Relaxed surfaces of Mg2BeCu3 (P4332)

Miller indices refer to the conventional cell with roughly a = 6.8 Å. A slab's termination, or an adsorbate's site, needn't be the most stable one. Unless it was free, the lattice is the bulk crystal's, which may come from another functional.

A (110) slab (8 Be, 24 Cu and 16 Mg atoms), relaxed in r2SCAN:
48
Lattice="6.8287 0 0 0 9.6573 0 0 0 23.8626" pbc="T T F"
Cu 4.407 0.021 7.444
Cu 0.715 2.394 7.444
Mg 5.003 2.506 8.214
Mg 0.118 9.566 8.214
Mg 0.077 4.853 8.302
Mg 5.045 7.219 8.302
Cu 2.561 1.207 8.52
Cu 2.475 3.711 8.49
Be 2.561 6.036 8.525
Cu 2.646 8.361 8.49
Cu 4.321 4.937 9.425
Cu 0.801 7.135 9.425
Be 4.276 0.004 9.603
Be 0.846 2.41 9.603
Cu 5.975 1.207 10.608
Mg 3.465 2.466 10.74
Cu 6.06 3.675 10.664
Be 5.975 6.036 10.705
Cu 5.89 8.397 10.664
Mg 1.657 9.605 10.74
Mg 1.737 4.842 10.805
Mg 3.384 7.23 10.805
Cu 4.184 0.054 11.9
Cu 0.937 2.36 11.9
Cu 4.352 4.883 11.962
Cu 0.77 7.189 11.962
Mg 6.799 0.013 13.058
Mg 5.152 2.401 13.058
Mg 0.05 4.777 13.123
Mg 5.071 7.295 13.123
Be 2.561 1.207 13.157
Cu 2.646 3.568 13.198
Cu 2.476 8.503 13.198
Cu 2.561 6.036 13.254
Be 4.26 4.833 14.26
Be 0.861 7.239 14.26
Cu 4.215 0.108 14.438
Cu 0.907 2.306 14.438
Be 5.975 1.207 15.338
Cu 5.975 6.036 15.343
Cu 5.89 3.532 15.373
Cu 6.061 8.54 15.373
Mg 1.631 0.024 15.561
Mg 3.491 2.39 15.561
Mg 1.589 4.737 15.648
Mg 3.533 7.335 15.648
Cu 4.129 4.849 16.418
Cu 0.993 7.222 16.418

A (110) slab with Cl added as an adsorbate (8 Be, 1 Cl, 24 Cu and 16 Mg atoms), relaxed in r2SCAN with the first 24 atoms held:
49
Lattice="6.8287 0 0 0 9.6573 0 0 0 23.8626" pbc="T T F"
Cu 4.407 0.021 6.194
Cu 0.715 2.394 6.194
Mg 5.003 2.506 6.964
Mg 0.118 9.566 6.964
Mg 0.077 4.853 7.052
Mg 5.045 7.219 7.052
Cu 2.475 3.711 7.24
Cu 2.646 8.361 7.24
Cu 2.561 1.207 7.27
Be 2.561 6.036 7.275
Cu 4.321 4.937 8.175
Cu 0.801 7.135 8.175
Be 4.276 0.004 8.353
Be 0.846 2.41 8.353
Cu 5.975 1.207 9.358
Cu 6.06 3.675 9.414
Cu 5.89 8.397 9.414
Mg 3.465 2.466 9.49
Be 5.975 6.036 9.455
Mg 1.657 9.605 9.49
Mg 1.737 4.842 9.555
Mg 3.384 7.23 9.555
Cu 4.184 0.054 10.65
Cu 0.937 2.36 10.65
Cu 4.347 4.881 10.714
Cu 0.781 7.186 10.702
Mg 6.787 0.008 11.791
Mg 5.135 2.406 11.804
Be 2.552 1.206 11.897
Mg 0.051 4.783 11.863
Mg 5.078 7.285 11.857
Cu 2.471 8.498 11.94
Cu 2.646 3.566 11.994
Cu 2.565 6.031 12.017
Be 4.253 4.843 13.039
Be 0.833 7.21 13.014
Cu 0.892 2.287 13.147
Cu 4.199 0.123 13.187
Be 5.981 1.212 14.072
Cu 5.894 3.536 14.069
Cu 5.952 6.029 14.103
Cu 6.036 8.549 14.109
Mg 1.615 0.016 14.281
Mg 3.501 2.37 14.358
Mg 1.55 4.716 14.43
Mg 3.528 7.344 14.367
Cu 0.963 7.253 15.158
Cu 4.219 4.881 15.273
Cl 2.709 3.584 16.418

A (110) slab with Cl added as an adsorbate (8 Be, 1 Cl, 24 Cu and 16 Mg atoms), relaxed in r2SCAN with the first 24 atoms held:
49
Lattice="6.8287 0 0 0 9.6573 0 0 0 23.8626" pbc="T T F"
Cu 4.407 0.021 6.194
Cu 0.715 2.394 6.194
Mg 5.003 2.506 6.964
Mg 0.118 9.566 6.964
Mg 0.077 4.853 7.052
Mg 5.045 7.219 7.052
Cu 2.475 3.711 7.24
Cu 2.646 8.361 7.24
Cu 2.561 1.207 7.27
Be 2.561 6.036 7.275
Cu 4.321 4.937 8.175
Cu 0.801 7.135 8.175
Be 4.276 0.004 8.353
Be 0.846 2.41 8.353
Cu 5.975 1.207 9.358
Cu 6.06 3.675 9.414
Cu 5.89 8.397 9.414
Mg 3.465 2.466 9.49
Be 5.975 6.036 9.455
Mg 1.657 9.605 9.49
Mg 1.737 4.842 9.555
Mg 3.384 7.23 9.555
Cu 4.184 0.054 10.65
Cu 0.937 2.36 10.65
Cu 4.349 4.886 10.71
Cu 0.772 7.186 10.709
Mg 6.793 0.011 11.798
Mg 5.158 2.403 11.797
Mg 0.037 4.782 11.849
Mg 5.085 7.289 11.848
Be 2.561 1.207 11.902
Cu 2.65 3.567 11.94
Cu 2.472 8.504 11.939
Cu 2.561 6.035 12.038
Be 4.251 4.839 13.029
Be 0.87 7.231 13.029
Cu 4.227 0.095 13.184
Cu 0.895 2.318 13.185
Be 5.975 1.207 14.078
Cu 5.871 3.542 14.12
Cu 5.974 6.036 14.062
Cu 6.079 8.528 14.121
Mg 1.618 0.04 14.277
Mg 3.504 2.372 14.275
Mg 1.555 4.706 14.327
Mg 3.564 7.365 14.323
Cu 4.173 4.824 15.236
Cu 0.948 7.247 15.237
Cl 2.554 6.022 16.478

A (110) slab with Cl added as an adsorbate (8 Be, 1 Cl, 24 Cu and 16 Mg atoms), relaxed in r2SCAN with the first 24 atoms held:
49
Lattice="6.8287 0 0 0 9.6573 0 0 0 23.8626" pbc="T T F"
Cu 4.407 0.021 6.194
Cu 0.715 2.394 6.194
Mg 5.003 2.506 6.964
Mg 0.118 9.566 6.964
Mg 0.077 4.853 7.052
Mg 5.045 7.219 7.052
Cu 2.475 3.711 7.24
Cu 2.646 8.361 7.24
Cu 2.561 1.207 7.27
Be 2.561 6.036 7.275
Cu 4.321 4.937 8.175
Cu 0.801 7.135 8.175
Be 4.276 0.004 8.353
Be 0.846 2.41 8.353
Cu 5.975 1.207 9.358
Cu 6.06 3.675 9.414
Cu 5.89 8.397 9.414
Mg 3.465 2.466 9.49
Be 5.975 6.036 9.455
Mg 1.657 9.605 9.49
Mg 1.737 4.842 9.555
Mg 3.384 7.23 9.555
Cu 4.184 0.054 10.65
Cu 0.937 2.36 10.65
Cu 4.339 4.872 10.714
Cu 0.783 7.2 10.714
Mg 6.827 0.013 11.825
Mg 5.123 2.401 11.825
Be 2.561 1.207 11.945
Mg 0.038 4.782 11.857
Mg 5.084 7.29 11.857
Cu 2.642 3.555 11.989
Cu 2.561 6.036 11.992
Cu 2.479 8.516 11.989
Be 4.251 4.823 13.023
Be 0.871 7.248 13.023
Cu 4.258 0.104 13.125
Cu 0.864 2.31 13.125
Be 5.975 1.207 14.047
Cu 5.885 3.535 14.121
Cu 5.975 6.036 14.074
Cu 6.065 8.537 14.121
Mg 1.596 4.733 14.357
Mg 3.525 7.339 14.357
Mg 1.595 0.088 14.485
Mg 3.527 2.326 14.485
Cu 4.142 4.886 15.174
Cu 0.98 7.185 15.174
Cl 2.561 1.207 16.365

A (110) slab with Cl added as an adsorbate (8 Be, 1 Cl, 24 Cu and 16 Mg atoms), relaxed in r2SCAN with the first 24 atoms held:
49
Lattice="6.8287 0 0 0 9.6573 0 0 0 23.8626" pbc="T T F"
Cu 4.407 0.021 6.194
Cu 0.715 2.394 6.194
Mg 5.003 2.506 6.964
Mg 0.118 9.566 6.964
Mg 0.077 4.853 7.052
Mg 5.045 7.219 7.052
Cu 2.475 3.711 7.24
Cu 2.646 8.361 7.24
Cu 2.561 1.207 7.27
Be 2.561 6.036 7.275
Cu 4.321 4.937 8.175
Cu 0.801 7.135 8.175
Be 4.276 0.004 8.353
Be 0.846 2.41 8.353
Cu 5.975 1.207 9.358
Cu 6.06 3.675 9.414
Cu 5.89 8.397 9.414
Mg 3.465 2.466 9.49
Be 5.975 6.036 9.455
Mg 1.657 9.605 9.49
Mg 1.737 4.842 9.555
Mg 3.384 7.23 9.555
Cu 4.184 0.054 10.65
Cu 0.937 2.36 10.65
Cu 4.353 4.884 10.711
Cu 0.768 7.188 10.711
Mg 6.801 0.022 11.841
Mg 5.149 2.393 11.841
Be 2.561 1.207 11.899
Cu 2.641 3.572 11.925
Mg 0.052 4.784 11.861
Mg 5.07 7.288 11.861
Cu 2.481 8.5 11.925
Cu 2.561 6.036 12.001
Be 4.25 4.831 13.011
Be 0.872 7.24 13.011
Cu 4.231 0.113 13.153
Cu 0.891 2.301 13.153
Cu 5.902 3.579 14.095
Cu 5.975 6.036 14.105
Cu 6.049 8.493 14.095
Mg 1.671 0.016 14.307
Be 5.975 1.207 14.321
Mg 3.45 2.399 14.307
Mg 1.588 4.732 14.382
Mg 3.533 7.339 14.382
Cu 4.112 4.862 15.162
Cu 1.01 7.21 15.162
Cl 5.975 1.207 16.277

A (110) slab with OH added as an adsorbate (8 Be, 24 Cu, 1 H, 16 Mg and 1 O atoms), relaxed in r2SCAN with the first 24 atoms held:
50
Lattice="6.8287 0 0 0 9.6573 0 0 0 23.8626" pbc="T T F"
Cu 4.407 0.021 6.194
Cu 0.715 2.394 6.194
Mg 5.003 2.506 6.964
Mg 0.118 9.566 6.964
Mg 0.077 4.853 7.052
Mg 5.045 7.219 7.052
Cu 2.475 3.711 7.24
Cu 2.646 8.361 7.24
Cu 2.561 1.207 7.27
Be 2.561 6.036 7.275
Cu 4.321 4.937 8.175
Cu 0.801 7.135 8.175
Be 4.276 0.004 8.353
Be 0.846 2.41 8.353
Cu 5.975 1.207 9.358
Cu 6.06 3.675 9.414
Cu 5.89 8.397 9.414
Mg 3.465 2.466 9.49
Be 5.975 6.036 9.455
Mg 1.657 9.605 9.49
Mg 1.737 4.842 9.555
Mg 3.384 7.23 9.555
Cu 4.184 0.054 10.65
Cu 0.937 2.36 10.65
Cu 4.338 4.887 10.701
Cu 0.776 7.19 10.704
Mg 6.823 0.01 11.811
Mg 5.17 2.409 11.789
Be 2.572 1.209 11.897
Cu 2.648 3.577 11.942
Mg 0.043 4.79 11.86
Mg 5.065 7.291 11.871
Cu 2.554 6.045 12.025
Cu 2.477 8.507 11.99
Be 4.29 4.866 13.01
Be 0.849 7.226 13.008
Cu 4.251 0.139 13.13
Cu 0.923 2.286 13.194
Be 5.977 1.202 14.087
Cu 5.908 3.524 14.112
Cu 5.988 6.044 14.117
Cu 6.063 8.539 14.076
Mg 3.507 2.408 14.27
Mg 1.65 0.032 14.378
Mg 1.587 4.724 14.376
Mg 3.574 7.388 14.466
Cu 4.142 4.829 15.155
Cu 0.906 7.164 15.242
O 2.408 8.435 15.773
H 2.645 8.599 16.689

A (110) slab with OH added as an adsorbate (8 Be, 24 Cu, 1 H, 16 Mg and 1 O atoms), relaxed in r2SCAN with the first 24 atoms held:
50
Lattice="6.8287 0 0 0 9.6573 0 0 0 23.8626" pbc="T T F"
Cu 4.407 0.021 6.194
Cu 0.715 2.394 6.194
Mg 5.003 2.506 6.964
Mg 0.118 9.566 6.964
Mg 0.077 4.853 7.052
Mg 5.045 7.219 7.052
Cu 2.475 3.711 7.24
Cu 2.646 8.361 7.24
Cu 2.561 1.207 7.27
Be 2.561 6.036 7.275
Cu 4.321 4.937 8.175
Cu 0.801 7.135 8.175
Be 4.276 0.004 8.353
Be 0.846 2.41 8.353
Cu 5.975 1.207 9.358
Cu 6.06 3.675 9.414
Cu 5.89 8.397 9.414
Mg 3.465 2.466 9.49
Be 5.975 6.036 9.455
Mg 1.657 9.605 9.49
Mg 1.737 4.842 9.555
Mg 3.384 7.23 9.555
Cu 4.184 0.054 10.65
Cu 0.937 2.36 10.65
Cu 4.336 4.872 10.711
Cu 0.784 7.2 10.711
Mg 0.001 0.015 11.83
Mg 5.111 2.399 11.835
Be 2.561 1.207 11.934
Mg 0.031 4.782 11.855
Mg 5.086 7.291 11.856
Cu 2.64 3.553 11.988
Cu 2.561 6.036 11.993
Cu 2.478 8.518 11.986
Be 4.257 4.825 13.013
Be 0.863 7.245 13.013
Cu 4.261 0.099 13.119
Cu 0.845 2.319 13.112
Be 5.969 1.203 14.049
Cu 5.877 3.53 14.136
Cu 5.973 6.034 14.078
Cu 6.073 8.542 14.13
Mg 1.598 4.732 14.344
Mg 3.532 7.343 14.355
Mg 1.613 0.104 14.517
Mg 3.532 2.291 14.561
Cu 4.127 4.88 15.164
Cu 0.99 7.187 15.163
O 2.518 1.225 15.831
H 2.01 1.612 16.546

A (311) slab (20 Be, 60 Cu and 40 Mg atoms), relaxed in r2SCAN with the first 66 atoms held:
120
Lattice="9.6573 0 0 4.8286 16.0148 0 0 0 24.6147" pbc="T T F"
Cu 7.385 10.949 6.143
Cu 4.74 2.865 6.225
Mg 4.844 7.206 6.607
Mg 12.049 15.197 6.645
Mg 9.752 7.24 6.658
Mg 7.158 15.221 6.657
Cu 7.313 8.672 6.925
Be 4.779 0.762 7.028
Cu 9.512 0.773 7.049
Be 3.637 4.712 7.039
Cu 10.865 4.729 6.973
Cu 5.936 4.81 7.032
Cu 8.461 4.859 7.003
Cu 10.851 12.694 7.012
Be 8.446 12.754 7.039
Mg 2.354 2.191 7.093
Mg 7.239 2.275 7.053
Cu 12.194 8.816 7.068
Mg 4.875 10.21 7.066
Mg 9.711 10.183 7.137
Cu 13.259 12.648 7.12
Cu 6.123 12.723 7.108
Cu 9.569 14.601 7.787
Cu 2.551 6.541 7.934
Be 7.238 6.557 7.942
Cu 4.774 14.547 8.045
Mg 9.64 2.924 8.706
Mg 4.882 2.904 8.81
Mg 7.257 10.843 8.765
Mg 12.039 10.914 8.769
Cu 6.091 0.383 8.885
Cu 5.981 8.272 8.938
Cu 1.165 0.446 9.042
Be 8.428 0.367 9.011
Cu 3.618 0.463 8.963
Cu 2.488 4.258 8.956
Be 3.647 8.364 9.007
Be 4.849 12.361 9.022
Cu 9.523 12.383 9.017
Cu 7.277 4.455 9.059
Cu 8.458 8.249 9.056
Cu 10.922 8.354 9.096
Mg 9.695 5.812 9.232
Mg 12.034 13.82 9.232
Mg 4.829 5.801 9.296
Mg 7.243 13.876 9.264
Cu 4.771 10.209 9.93
Be 2.414 2.184 10.028
Cu 7.358 2.184 10.028
Cu 9.6 10.174 10.126
Mg 2.414 6.506 10.792
Mg 7.205 6.563 10.824
Mg 4.866 14.57 10.824
Mg 9.657 14.582 10.76
Cu 10.807 3.917 11.008
Cu 6.093 12.028 10.96
Cu 13.279 12.115 11.008
Cu 12.129 15.928 11.008
Cu 2.472 0.086 11.106
Cu 3.621 3.9 11.106
Be 8.45 4.004 11.057
Cu 4.714 8.007 11.057
Be 9.657 8.007 11.057
Be 8.45 12.011 11.057
Cu 10.807 12.098 11.106
Cu 6.093 3.986 11.155
Mg 4.864 1.439 11.31
Mg 7.205 9.442 11.311
Mg 12.068 9.513 11.321
Mg 9.665 1.431 11.35
Cu 9.598 5.852 11.984
Cu 7.361 13.836 12.08
Be 12.068 13.833 12.073
Cu 4.77 5.811 12.188
Mg 7.25 2.123 12.82
Mg 4.816 10.209 12.794
Mg 2.374 2.182 12.873
Mg 9.694 10.195 12.864
Cu 10.931 7.67 13.013
Cu 9.54 3.634 13.092
Be 4.829 3.658 13.1
Be 3.615 7.649 13.113
Cu 8.466 7.753 13.075
Cu 7.279 11.567 13.063
Cu 12.146 11.752 13.147
Cu 13.278 15.542 13.143
Cu 10.822 15.567 13.068
Be 8.431 15.651 13.105
Cu 5.946 7.733 13.196
Cu 6.103 15.628 13.236
Mg 2.349 5.092 13.282
Mg 4.88 13.106 13.3
Mg 7.249 5.166 13.395
Mg 9.641 13.086 13.407
Cu 4.768 1.474 14.07
Be 7.225 9.469 14.164
Cu 12.203 9.454 14.178
Cu 9.6 1.401 14.314
Be 8.443 3.211 14.994
Cu 6.169 3.307 14.956
Cu 3.614 3.39 15.039
Mg 9.636 5.817 15.008
Mg 12.007 13.82 15.014
Mg 4.863 5.803 15.052
Cu 2.48 7.124 15.106
Cu 8.465 11.144 15.108
Cu 5.921 11.196 15.075
Be 3.619 11.29 15.068
Cu 10.869 11.276 15.132
Mg 7.238 13.741 15.054
Be 4.78 15.255 15.082
Cu 9.512 15.254 15.066
Cu 1.165 3.361 15.154
Cu 7.289 7.395 15.154
Mg 7.169 0.792 15.426
Mg 9.798 8.765 15.45
Mg 2.402 0.865 15.488
Mg 4.786 8.807 15.505
Be 2.412 5.062 15.871
Cu 4.728 13.145 15.876

A (311) slab with Cl added as an adsorbate (20 Be, 1 Cl, 60 Cu and 40 Mg atoms), relaxed in r2SCAN with the first 66 atoms held:
121
Lattice="9.6573 0 0 4.8286 16.0148 0 0 0 24.6147" pbc="T T F"
Be 2.412 5.066 6.24
Cu 4.73 13.147 6.234
Mg 2.403 0.867 6.624
Mg 4.787 8.807 6.602
Mg 7.169 0.793 6.676
Mg 9.797 8.766 6.656
Cu 1.165 3.363 6.954
Cu 2.48 7.128 7.005
Cu 7.289 7.397 6.959
Cu 8.466 11.149 6.999
Cu 5.927 11.2 7.03
Be 3.621 11.29 7.042
Cu 10.872 11.279 6.975
Be 4.781 15.257 7.032
Cu 9.513 15.259 7.047
Be 8.444 3.215 7.11
Cu 6.164 3.314 7.144
Cu 3.615 3.393 7.069
Mg 4.863 5.807 7.061
Mg 9.635 5.818 7.103
Mg 7.239 13.746 7.058
Mg 12.009 13.822 7.1
Cu 9.6 1.403 7.795
Be 7.228 9.47 7.948
Cu 12.201 9.453 7.935
Cu 4.767 1.478 8.045
Mg 7.249 5.17 8.717
Mg 9.642 13.091 8.704
Mg 2.35 5.096 8.829
Mg 4.88 13.109 8.812
Cu 5.946 7.735 8.92
Cu 6.104 15.633 8.878
Cu 9.54 3.632 9.018
Be 4.83 3.659 9.011
Be 3.613 7.648 9.002
Cu 8.462 7.755 9.043
Cu 7.28 11.567 9.048
Cu 12.148 11.749 8.964
Cu 13.277 15.547 8.969
Cu 10.821 15.572 9.047
Be 8.431 15.654 9.01
Cu 10.922 7.661 9.096
Mg 2.377 2.195 9.232
Mg 9.695 10.203 9.232
Mg 7.243 2.139 9.264
Mg 4.829 10.214 9.296
Cu 4.771 5.806 9.93
Cu 7.358 13.831 10.028
Be 12.072 13.831 10.028
Cu 9.6 5.841 10.126
Mg 4.866 1.445 10.824
Mg 9.657 1.433 10.76
Mg 7.205 9.452 10.824
Mg 12.072 9.509 10.792
Cu 2.472 0.086 11.008
Cu 3.621 3.9 11.008
Cu 6.093 3.986 10.96
Cu 10.807 12.098 11.008
Cu 10.807 3.917 11.106
Be 8.45 4.004 11.057
Cu 4.714 8.007 11.057
Be 9.657 8.007 11.057
Be 8.45 12.011 11.057
Cu 13.279 12.115 11.106
Cu 12.129 15.928 11.106
Cu 6.093 12.028 11.155
Mg 2.413 6.515 11.342
Mg 7.2 6.56 11.279
Mg 4.873 14.581 11.295
Mg 9.67 14.587 11.353
Cu 9.602 10.165 11.979
Be 2.417 2.18 12.062
Cu 7.366 2.173 12.102
Cu 4.775 10.206 12.186
Mg 4.827 5.804 12.792
Mg 7.257 13.899 12.813
Mg 9.691 5.82 12.854
Mg 12.037 13.854 12.869
Cu 8.452 8.249 13.049
Cu 10.911 8.355 13.026
Be 8.435 0.363 13.121
Cu 1.153 0.463 13.101
Cu 3.629 0.462 13.11
Cu 7.276 4.449 13.056
Be 3.652 8.371 13.117
Be 4.857 12.364 13.081
Cu 9.53 12.383 13.086
Cu 2.494 4.261 13.151
Cu 5.984 8.275 13.163
Cu 6.135 0.391 13.289
Mg 4.892 2.902 13.293
Mg 7.261 10.849 13.334
Mg 12.041 10.926 13.332
Mg 9.641 2.925 13.399
Cu 4.784 14.541 14.033
Cu 2.551 6.55 14.172
Be 7.231 6.567 14.154
Cu 9.582 14.606 14.314
Be 4.744 0.776 15.029
Mg 2.362 2.194 14.984
Cu 12.193 8.833 15.036
Mg 4.876 10.219 15.028
Mg 9.709 10.187 14.953
Cu 13.267 12.646 14.971
Cu 6.135 12.733 14.98
Cu 9.631 0.759 15.136
Mg 7.223 2.289 15.094
Be 3.629 4.732 15.058
Cu 10.859 4.726 15.118
Cu 5.934 4.819 15.073
Cu 8.462 4.877 15.085
Cu 10.86 12.687 15.083
Be 8.45 12.76 15.05
Cu 7.31 8.682 15.175
Mg 9.755 7.246 15.431
Mg 7.198 15.221 15.427
Mg 4.842 7.218 15.483
Mg 12.03 15.138 15.508
Cu 4.709 2.883 15.858
Cu 7.386 10.957 15.953
Cl 8.172 0.838 16.99

A (311) slab with Cl added as an adsorbate (20 Be, 1 Cl, 60 Cu and 40 Mg atoms), relaxed in r2SCAN with the first 66 atoms held:
121
Lattice="9.6573 0 0 4.8286 16.0148 0 0 0 24.6147" pbc="T T F"
Cu 7.385 10.949 6.143
Cu 4.74 2.865 6.225
Mg 4.844 7.206 6.607
Mg 12.049 15.197 6.645
Mg 9.752 7.24 6.658
Mg 7.158 15.221 6.657
Cu 7.313 8.672 6.925
Be 4.779 0.762 7.028
Cu 9.512 0.773 7.049
Be 3.637 4.712 7.039
Cu 10.865 4.729 6.973
Cu 5.936 4.81 7.032
Cu 8.461 4.859 7.003
Cu 10.851 12.694 7.012
Be 8.446 12.754 7.039
Mg 2.354 2.191 7.093
Mg 7.239 2.275 7.053
Cu 12.194 8.816 7.068
Mg 4.875 10.21 7.066
Mg 9.711 10.183 7.137
Cu 13.259 12.648 7.12
Cu 6.123 12.723 7.108
Cu 9.569 14.601 7.787
Cu 2.551 6.541 7.934
Be 7.238 6.557 7.942
Cu 4.774 14.547 8.045
Mg 9.64 2.924 8.706
Mg 4.882 2.904 8.81
Mg 7.257 10.843 8.765
Mg 12.039 10.914 8.769
Cu 6.091 0.383 8.885
Cu 5.981 8.272 8.938
Cu 1.165 0.446 9.042
Be 8.428 0.367 9.011
Cu 3.618 0.463 8.963
Cu 2.488 4.258 8.956
Be 3.647 8.364 9.007
Be 4.849 12.361 9.022
Cu 9.523 12.383 9.017
Cu 7.277 4.455 9.059
Cu 8.458 8.249 9.056
Cu 10.922 8.354 9.096
Mg 9.695 5.812 9.232
Mg 12.034 13.82 9.232
Mg 4.829 5.801 9.296
Mg 7.243 13.876 9.264
Cu 4.771 10.209 9.93
Be 2.414 2.184 10.028
Cu 7.358 2.184 10.028
Cu 9.6 10.174 10.126
Mg 2.414 6.506 10.792
Mg 7.205 6.563 10.824
Mg 4.866 14.57 10.824
Mg 9.657 14.582 10.76
Cu 10.807 3.917 11.008
Cu 6.093 12.028 10.96
Cu 13.279 12.115 11.008
Cu 12.129 15.928 11.008
Cu 2.472 0.086 11.106
Cu 3.621 3.9 11.106
Be 8.45 4.004 11.057
Cu 4.714 8.007 11.057
Be 9.657 8.007 11.057
Be 8.45 12.011 11.057
Cu 10.807 12.098 11.106
Cu 6.093 3.986 11.155
Mg 4.866 1.434 11.299
Mg 7.203 9.445 11.307
Mg 12.072 9.514 11.32
Mg 9.678 1.424 11.361
Cu 9.599 5.853 11.979
Cu 7.366 13.839 12.09
Be 12.073 13.834 12.07
Cu 4.77 5.81 12.183
Mg 7.26 2.116 12.806
Mg 4.818 10.212 12.79
Mg 2.383 2.158 12.893
Mg 9.698 10.196 12.855
Cu 10.931 7.668 13.002
Cu 9.545 3.638 13.087
Be 4.827 3.659 13.094
Be 3.615 7.651 13.108
Cu 8.467 7.757 13.07
Cu 7.278 11.569 13.068
Cu 12.149 11.75 13.142
Cu 13.288 15.547 13.109
Cu 10.808 15.559 13.102
Be 8.439 15.651 13.123
Cu 5.945 7.729 13.191
Mg 2.353 5.089 13.273
Mg 4.894 13.112 13.294
Cu 6.151 15.619 13.295
Mg 7.253 5.162 13.389
Mg 9.641 13.091 13.401
Cu 4.773 1.481 14.038
Be 7.217 9.458 14.164
Cu 12.197 9.454 14.166
Cu 9.615 1.397 14.31
Cu 6.17 3.301 14.934
Be 8.447 3.206 14.973
Cu 3.622 3.394 15.028
Mg 4.867 5.801 15.035
Mg 9.641 5.816 14.987
Mg 12.019 13.82 14.979
Be 4.752 15.241 15.03
Cu 1.172 3.363 15.146
Cu 2.482 7.125 15.093
Cu 7.293 7.387 15.145
Cu 8.466 11.133 15.09
Cu 5.926 11.194 15.079
Be 3.615 11.277 15.055
Cu 10.865 11.284 15.119
Mg 7.226 13.737 15.097
Cu 9.629 15.267 15.143
Mg 7.213 0.79 15.406
Mg 9.803 8.759 15.434
Mg 4.78 8.801 15.488
Mg 2.363 0.922 15.556
Be 2.418 5.065 15.856
Cu 4.7 13.13 15.856
Cl 8.168 15.19 16.997

A (311) slab with OH added as an adsorbate (20 Be, 60 Cu, 1 H, 40 Mg and 1 O atoms), relaxed in r2SCAN with the first 66 atoms held:
122
Lattice="9.6573 0 0 4.8286 16.0148 0 0 0 24.6147" pbc="T T F"
Cu 7.385 10.949 6.143
Cu 4.74 2.865 6.225
Mg 4.844 7.206 6.607
Mg 12.049 15.197 6.645
Mg 9.752 7.24 6.658
Mg 7.158 15.221 6.657
Cu 7.313 8.672 6.925
Be 4.779 0.762 7.028
Cu 9.512 0.773 7.049
Be 3.637 4.712 7.039
Cu 10.865 4.729 6.973
Cu 5.936 4.81 7.032
Cu 8.461 4.859 7.003
Cu 10.851 12.694 7.012
Be 8.446 12.754 7.039
Mg 2.354 2.191 7.093
Mg 7.239 2.275 7.053
Cu 12.194 8.816 7.068
Mg 4.875 10.21 7.066
Mg 9.711 10.183 7.137
Cu 13.259 12.648 7.12
Cu 6.123 12.723 7.108
Cu 9.569 14.601 7.787
Cu 2.551 6.541 7.934
Be 7.238 6.557 7.942
Cu 4.774 14.547 8.045
Mg 9.64 2.924 8.706
Mg 4.882 2.904 8.81
Mg 7.257 10.843 8.765
Mg 12.039 10.914 8.769
Cu 6.091 0.383 8.885
Cu 5.981 8.272 8.938
Cu 1.165 0.446 9.042
Be 8.428 0.367 9.011
Cu 3.618 0.463 8.963
Cu 2.488 4.258 8.956
Be 3.647 8.364 9.007
Be 4.849 12.361 9.022
Cu 9.523 12.383 9.017
Cu 7.277 4.455 9.059
Cu 8.458 8.249 9.056
Cu 10.922 8.354 9.096
Mg 9.695 5.812 9.232
Mg 12.034 13.82 9.232
Mg 4.829 5.801 9.296
Mg 7.243 13.876 9.264
Cu 4.771 10.209 9.93
Be 2.414 2.184 10.028
Cu 7.358 2.184 10.028
Cu 9.6 10.174 10.126
Mg 2.414 6.506 10.792
Mg 7.205 6.563 10.824
Mg 4.866 14.57 10.824
Mg 9.657 14.582 10.76
Cu 10.807 3.917 11.008
Cu 6.093 12.028 10.96
Cu 13.279 12.115 11.008
Cu 12.129 15.928 11.008
Cu 2.472 0.086 11.106
Cu 3.621 3.9 11.106
Be 8.45 4.004 11.057
Cu 4.714 8.007 11.057
Be 9.657 8.007 11.057
Be 8.45 12.011 11.057
Cu 10.807 12.098 11.106
Cu 6.093 3.986 11.155
Mg 4.856 1.444 11.293
Mg 7.204 9.442 11.308
Mg 12.072 9.516 11.321
Mg 9.652 1.43 11.355
Cu 9.601 5.85 11.983
Cu 7.357 13.832 12.07
Be 12.054 13.841 12.089
Cu 4.77 5.812 12.182
Mg 7.241 2.097 12.835
Mg 4.819 10.215 12.791
Mg 2.358 2.181 12.861
Mg 9.697 10.194 12.856
Cu 10.936 7.673 13.004
Cu 10.794 15.575 13.038
Cu 9.524 3.628 13.09
Be 4.821 3.664 13.094
Be 3.617 7.647 13.108
Cu 8.472 7.75 13.073
Cu 7.284 11.564 13.06
Cu 5.945 7.734 13.193
Cu 12.148 11.766 13.158
Cu 13.245 15.535 13.189
Cu 6.096 15.633 13.179
Be 8.439 15.631 13.169
Mg 2.349 5.089 13.273
Mg 4.878 13.11 13.29
Mg 7.248 5.159 13.389
Mg 9.654 13.091 13.396
Cu 4.749 1.488 14.018
Be 7.241 9.456 14.163
Cu 12.21 9.456 14.172
Cu 9.591 1.389 14.326
Cu 6.156 3.305 14.943
Be 8.431 3.204 14.993
Cu 3.607 3.382 15.027
Mg 4.862 5.793 15.034
Mg 9.637 5.811 14.985
Mg 7.259 13.742 15.008
Be 4.883 15.234 15.028
Cu 1.159 3.354 15.145
Cu 2.483 7.124 15.094
Cu 7.292 7.378 15.145
Cu 5.941 11.175 15.066
Cu 8.481 11.151 15.095
Be 3.631 11.297 15.079
Cu 10.881 11.274 15.125
Mg 12.035 13.838 15.111
Cu 9.478 15.283 15.095
Mg 9.797 8.76 15.429
Mg 7.201 0.818 15.491
Mg 2.37 0.863 15.463
Mg 4.791 8.797 15.489
Be 2.41 5.06 15.85
Cu 4.792 13.133 15.854
O 11.187 15.236 16.339
H 11.028 15.057 17.269
